Relaxed structures: MgSe0.0625Te0.9375/Hg0.375Mg0.625Te on Hg0.6875Zn0.3125Te(001)

Each layer is strained to the substrate's lattice, and an alloy is one quasirandom cell.

Bulk MgSe0.0625Te0.9375, strained in its (001) plane (16 Mg, 1 Se and 15 Te atoms), relaxed in r2SCAN+rVV10:
32
Lattice="9.0467 0 0 0 9.0467 0 0 0 12.8888" pbc="T T T"
Mg 0.007 4.524 0.802
Mg 4.516 4.524 0.802
Mg 0.128 0.001 0.911
Mg 4.395 0.001 0.911
Se 2.262 0.014 2.423
Te 6.785 -0.001 2.392
Te 2.262 4.538 2.43
Te 6.785 4.522 2.417
Mg 2.262 2.165 3.925
Mg 2.261 6.918 3.926
Mg 6.786 2.25 4.028
Mg 6.784 6.795 4.026
Te 0.029 2.244 5.604
Te 4.496 2.244 5.603
Te 0.028 6.804 5.602
Te 4.495 6.804 5.603
Mg 0.009 4.524 7.216
Mg 4.515 4.524 7.215
Mg 4.521 0 7.252
Mg 0.002 9.046 7.252
Te 6.785 0 8.866
Te 2.262 4.509 8.853
Te 6.785 4.523 8.859
Te 2.262 9.032 8.868
Mg 2.261 2.25 10.479
Mg 6.785 2.251 10.501
Mg 2.262 6.762 10.48
Mg 6.785 6.794 10.5
Te 0.015 2.232 12.119
Te 4.508 2.232 12.118
Te 0.015 6.815 12.118
Te 4.508 6.814 12.118

Bulk Hg0.375Mg0.625Te, strained in its (001) plane (6 Hg, 10 Mg and 16 Te atoms), relaxed in r2SCAN+rVV10:
32
Lattice="9.0467 0 0 0 9.0467 0 0 0 13.1843" pbc="T T T"
Mg 4.519 0.009 0.797
Mg 0 4.519 0.826
Mg 4.523 4.53 0.819
Hg 9.044 9.034 0.801
Te 2.262 4.574 2.437
Te 6.785 4.573 2.437
Te 2.292 9.015 2.461
Te 6.749 9.015 2.459
Hg 2.269 2.272 4.095
Hg 6.778 2.271 4.094
Mg 2.267 6.786 4.126
Mg 6.783 6.786 4.124
Te 0.001 6.787 5.731
Te 4.525 6.758 5.744
Te 0 2.261 5.768
Te 4.524 2.297 5.794
Hg -0.001 4.531 7.441
Mg 4.522 4.552 7.424
Hg 0.001 9.038 7.437
Hg 4.525 9.044 7.423
Te 2.303 4.514 9.091
Te 6.742 4.513 9.091
Te 2.265 9.037 9.126
Te 6.784 9.037 9.127
Mg 2.273 2.262 10.725
Mg 6.774 2.263 10.726
Mg 2.278 6.762 10.719
Mg 6.772 6.762 10.718
Te 0 2.296 12.335
Te 0.001 6.731 12.318
Te 4.523 2.272 12.37
Te 4.525 6.787 12.365

A superlattice of the two layers (9 Hg, 39 Mg, 2 Se and 46 Te atoms), relaxed in r2SCAN:
96
Lattice="9.0467 0 0 0 9.0467 0 0 0 39.1041" pbc="T T T"
Mg 0.009 4.547 0.786
Mg 4.514 4.551 0.792
Mg 0.126 9.035 0.897
Mg 4.398 9.035 0.901
Se 2.26 0 2.406
Te 6.786 -0.001 2.377
Te 2.259 4.535 2.419
Te 6.787 4.531 2.4
Mg 2.261 2.154 3.905
Mg 2.26 6.908 3.917
Mg 6.786 2.255 4.004
Mg 6.785 6.798 4.013
Te 0.027 2.247 5.585
Te 4.497 2.247 5.583
Te 0.026 6.803 5.592
Te 4.497 6.803 5.591
Mg 0.001 0.004 7.233
Mg 4.523 0.004 7.232
Mg 0.01 4.524 7.206
Mg 4.513 4.524 7.205
Te 2.262 4.52 8.845
Te 6.785 0.003 8.852
Te 6.785 4.526 8.85
Te 2.262 9.044 8.851
Mg 2.261 2.26 10.47
Mg 6.786 2.253 10.493
Mg 2.261 6.779 10.471
Mg 6.786 6.799 10.493
Te 0.015 2.235 12.112
Te 4.508 2.234 12.108
Te 0.015 6.815 12.113
Te 4.508 6.816 12.11
Mg 0.006 4.524 13.688
Mg 4.516 4.523 13.682
Mg 0.12 0.003 13.794
Mg 4.404 0.003 13.791
Se 2.264 0.007 15.293
Te 6.784 0.003 15.279
Te 2.264 4.525 15.308
Te 6.781 4.519 15.294
Mg 2.27 2.148 16.802
Mg 2.273 6.91 16.791
Mg 6.777 2.252 16.911
Mg 6.773 6.794 16.899
Te 0.032 6.743 18.442
Te 0.032 2.281 18.465
Te 4.491 2.254 18.492
Te 4.491 6.808 18.482
Mg 4.518 0.008 20.121
Mg 0.02 4.516 20.126
Mg 4.502 4.532 20.106
Hg 0 9.026 20.132
Te 6.781 4.578 21.715
Te 2.266 4.58 21.756
Te 2.3 9.007 21.796
Te 6.745 9.008 21.785
Hg 2.272 2.274 23.418
Hg 6.776 2.28 23.405
Mg 6.779 6.772 23.444
Mg 2.27 6.781 23.462
Te 4.528 2.304 25.126
Te 9.044 2.266 25.093
Te 4.529 6.75 25.077
Te 9.043 6.785 25.055
Hg 9.045 4.535 26.779
Mg 4.524 4.551 26.765
Hg 4.526 9.045 26.76
Hg 9.046 9.04 26.772
Te 2.306 4.519 28.437
Te 6.74 4.519 28.438
Te 2.264 9.038 28.475
Te 6.784 9.038 28.475
Mg 2.27 2.269 30.075
Mg 6.777 2.268 30.072
Mg 2.274 6.763 30.075
Mg 6.774 6.764 30.071
Te 4.526 2.277 31.717
Te 9.044 2.302 31.685
Te 9.045 6.715 31.673
Te 4.526 6.779 31.716
Mg 4.523 0.008 33.32
Hg 9.045 9.029 33.329
Mg 4.533 4.526 33.366
Mg 9.037 4.511 33.381
Te 2.264 4.571 34.973
Te 6.783 4.571 35.018
Te 2.299 9.008 34.984
Te 6.746 9.005 34.993
Hg 2.265 2.266 36.628
Hg 6.782 2.244 36.659
Mg 2.261 6.784 36.66
Mg 6.787 6.804 36.698
Te 0.02 6.825 38.3
Te 4.504 6.826 38.303
Te 0.018 2.236 38.352
Te 4.505 2.238 38.364
